Relaxed structures: Fm-3m GeTe(111) on P-3m1 CaZn2As2(0001)

2 cells of GeTe(111) on 2 of CaZn2As2(0001), with [10-1] along [11-20]; the film is strained by −1.7% and −1.7% in the plane and +1.6% along its normal. The learned potential PET-MAD placed the film on the substrate, for up to three pairs of terminations. DFT then relaxed up to 6 Å on each side of the interface, with the rest of the substrate held and the rest of the film rigid, and the same atoms of each slab alone.

The interface (16 As, 8 Ca, 14 Ge, 14 Te and 16 Zn atoms), relaxed in r2SCAN+rVV10:
68
Lattice="4.1336 0 0 0 7.1596 0 0 0 64.8" pbc="T T F"
Zn 2.067 1.195 6.503
Zn 0 4.774 6.503
As 4.131 2.387 6.877
As 2.064 5.967 6.877
Ca 0.002 0.005 8.817
Ca 2.069 3.585 8.817
As 2.067 1.193 10.618
As 0 4.773 10.618
Zn 0 2.386 11.385
Zn 2.067 5.966 11.385
Zn 2.067 1.193 13.199
Zn 0 4.773 13.199
As 0 2.386 13.971
As 2.067 5.966 13.971
Ca 0 0 15.773
Ca 2.067 3.58 15.773
As 2.067 1.193 17.575
As 0 4.773 17.575
Zn 0 2.386 18.348
Zn 2.067 5.966 18.348
Zn 2.067 1.193 20.162
Zn 0 4.773 20.162
As 0 2.386 20.934
As 2.067 5.966 20.934
Ca 0 0 22.736
Ca 2.067 3.58 22.736
As 2.067 1.193 24.538
As 0 4.773 24.538
Zn 0 2.386 25.31
Zn 2.067 5.966 25.31
Zn 2.067 1.193 27.125
Zn 0 4.773 27.125
As 0 2.38 27.887
As 2.067 5.964 27.891
Ca 2.065 3.577 29.686
Ca 4.133 7.156 29.714
As 2.065 1.209 31.626
As 4.131 4.757 31.582
Zn 4.132 2.379 32.069
Zn 2.064 5.967 32.055
Ge 2.048 5.823 34.522
Te 2.047 3.428 35.705
Te 4.116 7.129 35.758
Ge 4.114 4.576 37.295
Ge 2.045 1.004 37.784
Te 4.114 2.291 39.257
Te 2.047 5.835 39.3
Ge 2.047 3.425 41.016
Ge 4.114 7.005 41.016
Te 2.047 1.038 42.76
Te 4.114 4.618 42.76
Ge 4.114 2.232 44.504
Ge 2.047 5.811 44.504
Te 2.047 3.425 46.249
Te 4.114 7.005 46.249
Ge 2.047 1.038 47.993
Ge 4.114 4.618 47.993
Te 4.114 2.232 49.737
Te 2.047 5.811 49.737
Ge 2.047 3.425 51.481
Ge 4.114 7.005 51.481
Te 2.05 0.996 53.189
Te 4.115 4.592 53.282
Ge 2.046 5.874 54.769
Ge 4.115 2.258 55.254
Te 2.05 3.374 56.8
Te 4.118 6.943 56.841
Ge 2.049 1.028 58.228

The strained slab of Fm-3m GeTe(111) alone (14 Ge and 14 Te atoms), relaxed in r2SCAN+rVV10:
28
Lattice="4.1336 0 0 0 7.1596 0 0 0 38.4" pbc="T T F"
Ge 2.044 5.802 7.35
Te 2.044 3.426 8.681
Te 4.111 7.076 8.694
Ge 4.111 4.569 10.244
Ge 2.043 1.015 10.726
Te 4.111 2.285 12.208
Te 2.044 5.825 12.249
Ge 2.043 3.42 13.965
Ge 4.11 7 13.965
Te 2.043 1.034 15.709
Te 4.11 4.613 15.709
Ge 4.11 2.227 17.453
Ge 2.043 5.807 17.453
Te 2.043 3.42 19.197
Te 4.11 7 19.197
Ge 2.043 1.034 20.942
Ge 4.11 4.613 20.942
Te 4.11 2.227 22.686
Te 2.043 5.807 22.686
Ge 2.043 3.42 24.43
Ge 4.11 7 24.43
Te 2.046 0.991 26.138
Te 4.111 4.587 26.231
Ge 2.042 5.869 27.718
Ge 4.112 2.253 28.202
Te 2.046 3.369 29.749
Te 4.114 6.938 29.79
Ge 2.045 1.023 31.176
